Relaxed surfaces of La5RhSn4 (Cmcm)

Miller indices refer to the conventional cell with roughly a = 4.7 Å, b = 11.8 Å, c = 22.0 Å. A slab's termination, or an adsorbate's site, needn't be the most stable one. Unless it was free, the lattice is the bulk crystal's, which may come from another functional.

A (010) slab (20 La, 4 Rh and 16 Sn atoms), relaxed in r2SCAN:
40
Lattice="4.6322 0 0 0 22.4405 0 0 0 25.3388" pbc="T T F"
La 0 1.049 8.057
La 0 10.171 8.057
La 0 5.61 8.268
La 0 14.961 8.378
La 0 18.699 8.378
Sn 2.316 3.311 8.631
Sn 2.316 7.909 8.631
Sn 2.316 12.429 8.667
Sn 2.316 21.231 8.667
Rh 2.316 16.83 9.335
Rh 2.316 5.61 10.336
Sn 2.316 1.127 10.618
Sn 2.316 10.094 10.618
Sn 2.316 14.542 10.769
Sn 2.316 19.118 10.769
La 0 3.571 11.208
La 0 7.649 11.208
La 0 12.295 11.394
La 0 21.365 11.394
La 0 16.83 11.595
La 2.316 5.61 13.744
La 2.316 1.075 13.945
La 2.316 10.146 13.945
La 2.316 14.791 14.131
La 2.316 18.869 14.131
Sn 0 3.323 14.57
Sn 0 7.898 14.57
Sn 0 12.347 14.721
Sn 0 21.314 14.721
Rh 0 16.831 15.003
Rh 0 5.611 16.003
Sn 0 1.209 16.671
Sn 0 10.011 16.672
Sn 0 14.531 16.708
Sn 0 19.129 16.708
La 2.316 3.741 16.961
La 2.316 7.479 16.961
La 2.316 16.83 17.071
La 2.316 12.27 17.282
La 2.316 21.391 17.282

A (041) slab (40 La, 8 Rh and 32 Sn atoms, net moment 2 μB), relaxed in r2SCAN with the first 35 atoms held:
80
Lattice="4.6322 0 0 2.3161 45.2687 0 0 0 29.1409" pbc="T T F"
Sn 4.632 21.252 12.119
Sn 4.632 5.628 12.332
La 2.316 23.658 12.53
La 4.632 43.744 12.614
Sn 4.632 16.991 12.68
Sn 4.632 1.03 12.887
La 4.632 39.89 13.121
Sn 4.632 12.406 13.334
La 2.316 19.249 13.37
Rh 2.316 41.884 13.372
La 2.316 14.773 13.7
La 4.632 35.127 13.681
Rh 4.632 8.016 14.009
La 4.632 30.651 14.011
Sn 2.316 37.494 14.047
La 2.316 10.01 14.26
Sn 4.632 3.601 14.494
Sn 2.316 32.91 14.701
La 2.316 6.156 14.767
La 4.632 26.242 14.851
Sn 2.316 44.273 15.049
Sn 2.316 28.648 15.262
La 2.316 1.41 15.46
La 4.632 21.496 15.544
Sn 2.316 40.011 15.611
Sn 2.316 24.051 15.817
La 4.632 17.642 16.052
Rh 2.316 19.636 16.302
Sn 2.316 35.427 16.265
La 4.632 42.27 16.3
La 4.632 12.878 16.611
La 4.632 37.794 16.63
La 4.632 8.403 16.941
Rh 2.316 31.037 16.94
Sn 2.316 15.245 16.977
La 2.316 34.504 7.849
Sn 4.632 36.812 8.228
La 2.316 29.966 8.655
Sn 4.632 32.321 8.747
La 2.316 25.408 9.023
Sn 4.632 27.713 9.32
La 2.316 20.651 9.783
Sn 4.632 39.254 9.839
Sn 4.632 23.225 9.886
La 2.316 16.95 10.271
Sn 4.632 34.759 10.382
La 2.316 41.441 10.445
Rh 4.632 30.204 10.623
La 2.316 37.13 10.74
La 2.316 12.155 10.785
Rh 4.632 18.899 10.751
Sn 4.632 14.486 11.051
La 2.316 32.379 11.341
La 2.316 7.716 11.487
Sn 4.632 25.778 11.566
Sn 4.632 9.971 11.66
La 2.316 28.331 11.849
La 2.316 3.235 11.989
La 4.632 32.939 17.201
Sn 2.316 26.664 17.478
Sn 2.316 10.749 17.569
La 4.632 29.281 17.682
La 4.632 3.883 17.784
Sn 2.316 22.136 18.071
Sn 2.316 6.194 18.151
La 4.632 24.479 18.338
La 2.316 44.638 18.416
Sn 2.316 17.681 18.658
Sn 2.316 1.758 18.798
La 4.632 19.965 18.774
Rh 4.632 42.698 19.09
Rh 2.316 8.653 19.295
Sn 2.316 13.169 19.291
La 2.316 41.161 19.255
La 4.632 15.5 19.535
La 4.632 10.632 19.958
La 4.632 6.886 20.436
Sn 2.316 4.277 20.489
Sn 4.632 44.879 20.873
La 4.632 1.968 21.3

A (115) slab (40 La, 8 Rh and 32 Sn atoms, net moment 0.9 μB), relaxed in r2SCAN:
80
Lattice="6.3489 0 0 2.1002 31.1226 0 0 0 26.1744" pbc="T T F"
Sn 6.543 3.74 7.87
Sn 1.704 10.081 7.899
Sn 4.984 22.56 7.865
La 1.549 6.792 7.955
La 4.779 19.129 8.079
La 6.413 25.703 8.115
Sn 6.465 29.065 8.116
La 0.37 0.441 8.306
Rh 3.66 16.404 8.541
Sn 4.699 5.928 8.625
La 4.847 9.324 8.589
La 3.055 13.289 8.562
La 3.291 2.846 8.653
La 1.782 21.818 8.701
La 6.351 15.591 8.794
Sn 1.624 18.495 8.773
Sn 3.261 24.785 8.79
Sn 6.332 12.273 8.88
Rh 4.711 30.976 9.135
La 3.331 28.123 9.288
Sn 6.437 7.114 10.845
Sn 4.566 0.827 10.976
Rh 1.897 13.33 10.956
Sn 3.376 19.581 10.973
La 3.248 16.177 11.102
Sn 5.015 25.835 11.062
La 6.205 3.844 11.18
La 4.867 22.554 11.168
La 1.559 10.28 11.253
La 6.591 28.689 11.436
La 3.194 6.297 11.732
La 4.781 12.545 11.839
Sn 4.72 9.273 11.9
La 6.5 18.779 11.886
Sn 2.919 2.99 12.042
Sn 6.43 15.407 12.024
Sn 1.609 21.774 11.996
La 3.465 30.989 11.98
La 1.837 25.244 12.101
Rh 3.228 27.971 12.15
Rh 6.5 10.367 14.024
Sn 4.709 4.226 14.132
La 1.543 13.094 14.073
La 6.264 7.349 14.195
Sn 1.771 16.564 14.178
Sn 3.299 22.931 14.151
La 3.228 19.559 14.288
La 4.947 25.792 14.335
Sn 5.009 29.064 14.274
La 4.434 0.918 14.443
La 3.138 9.649 14.738
La 8.169 28.057 14.921
La 1.423 3.371 14.995
La 4.862 15.783 15.006
Sn 4.714 12.503 15.113
La 6.481 22.161 15.072
Sn 3.062 6.388 15.198
Sn 6.353 18.757 15.201
Rh 7.832 25.008 15.219
Sn 1.191 0.101 15.33
La 6.397 10.215 16.886
Rh 5.017 7.362 17.04
Sn 3.396 26.065 17.294
Sn 6.467 13.553 17.385
Sn 1.755 19.842 17.402
La 3.377 22.746 17.38
Sn 2.929 1.287 17.55
La 4.338 4.369 17.522
La 1.597 16.52 17.473
Rh 6.068 21.934 17.633
La 6.674 25.049 17.613
La 4.882 29.014 17.585
La 0.91 6.774 17.868
Sn 3.263 9.273 18.058
La 3.316 12.634 18.06
La 4.95 19.209 18.096
La 6.08 0.424 18.219
Sn 1.085 3.475 18.304
Sn 4.744 15.778 18.309
Sn 8.024 28.257 18.275

A (021) slab (20 La, 4 Rh and 16 Sn atoms, net moment 1.7 μB), relaxed in r2SCAN with the first 15 atoms held:
40
Lattice="4.6322 0 0 2.3161 23.2061 0 0 0 27.3792" pbc="T T F"
La 2.316 3.842 11.56
La 4.632 10.966 12.146
Sn 2.316 13.294 12.545
Sn 2.316 20.453 12.551
La 4.632 22.781 12.95
La 4.632 6.699 13.536
Sn 2.316 9.137 13.64
Sn 2.316 15.988 13.779
La 4.632 18.382 13.843
La 4.632 2.078 14.823
Sn 2.316 4.647 14.772
Rh 2.316 11.718 15.003
La 4.632 13.728 14.999
Rh 2.316 0.328 15.81
La 2.316 21.525 15.813
La 2.316 5.361 7.834
Sn 4.632 7.746 7.964
Sn 4.632 3.178 8.921
La 2.316 11.648 9.072
La 2.316 0.574 9.224
Rh 4.632 10.15 9.438
La 4.632 20.131 10.184
Sn 4.632 5.869 10.301
La 2.316 8.311 10.352
Rh 2.316 22.177 10.476
La 4.632 15.345 11.232
Sn 2.316 17.732 11.261
Sn 4.632 1.515 11.435
La 4.632 9.969 15.91
Sn 2.316 7.413 16.087
La 2.316 16.829 16.992
Sn 4.632 19.237 17.055
Sn 2.316 3.012 17.245
La 4.632 5.368 17.231
La 2.316 12.557 17.826
Sn 4.632 14.822 18.147
La 4.632 0.954 18.234
Sn 4.632 21.872 18.385
Sn 4.632 17.453 19.445
La 2.316 19.794 19.534
